Relaxed crystal structures

MgBe2Te3 (Cc), relaxed in r2SCAN+rVV10:
{"group": "Cc", "cell": {"a": 7.226, "b": 12.625, "c": 7.159, "beta": 108.56}, "sites": [["Mg", "4a", 0, 0.0861, 0], ["Be", "4a", 0.001, 0.4165, 0.9935], ["Be", "4a", 0.4969, 0.2428, 0.9927], ["Te", "4a", 0.3556, 0.3988, 0.098], ["Te", "4a", 0.3603, 0.2332, 0.6259], ["Te", "4a", 0.403, 0.0801, 0.1292]]}

Cd2ZnTe3 (Cc), relaxed in r2SCAN+rVV10:
{"group": "Cc", "cell": {"a": 7.796, "b": 13.547, "c": 7.777, "beta": 109.2}, "sites": [["Cd", "4a", 0, 0.0845, 0], ["Cd", "4a", 0.0022, 0.2542, 0.4994], ["Zn", "4a", 0.0007, 0.4203, 0.9985], ["Te", "4a", 0.1166, 0.4252, 0.3603], ["Te", "4a", 0.1208, 0.2599, 0.8822], ["Te", "4a", 0.1421, 0.0842, 0.3832]]}

ZnBe3Te4 (I-42m), relaxed in r2SCAN+rVV10:
{"group": "I-42m", "cell": {"a": 5.762, "c": 11.492}, "sites": [["Zn", "2a", 0, 0, 0], ["Be", "2b", 0, 0, 0.5], ["Be", "4d", 0, 0.5, 0.25], ["Te", "8i", 0.2626, 0.2626, 0.1299]]}

CdBeTe2 (I-42d), relaxed in r2SCAN+rVV10:
{"group": "I-42d", "cell": {"a": 6.149, "c": 11.786}, "sites": [["Cd", "4a", 0, 0, 0], ["Be", "4b", 0, 0, 0.5], ["Te", "8d", 0.2998, 0.25, 0.125]]}

Hg2BeTe3 (Cmc21), relaxed in r2SCAN+rVV10:
{"group": "Cmc2_1", "cell": {"a": 13.119, "b": 7.6, "c": 7.201}, "sites": [["Hg", "8b", 0.1586, 0.1709, 0], ["Be", "4a", 0, 0.3451, 0.4929], ["Te", "4a", 0, 0.3689, 0.8368], ["Te", "8b", 0.1507, 0.1855, 0.3905]]}

Hg2BeTe3 (Cc), relaxed in r2SCAN+rVV10:
{"group": "Cc", "cell": {"a": 7.565, "b": 13.286, "c": 7.538, "beta": 108.5}, "sites": [["Hg", "4a", 0, 0.0868, 0], ["Hg", "4a", 0.0111, 0.2592, 0.5018], ["Be", "4a", 0.0027, 0.4234, 0.9971], ["Te", "4a", 0.1093, 0.4349, 0.3454], ["Te", "4a", 0.1213, 0.2709, 0.8936], ["Te", "4a", 0.1627, 0.0848, 0.393]]}
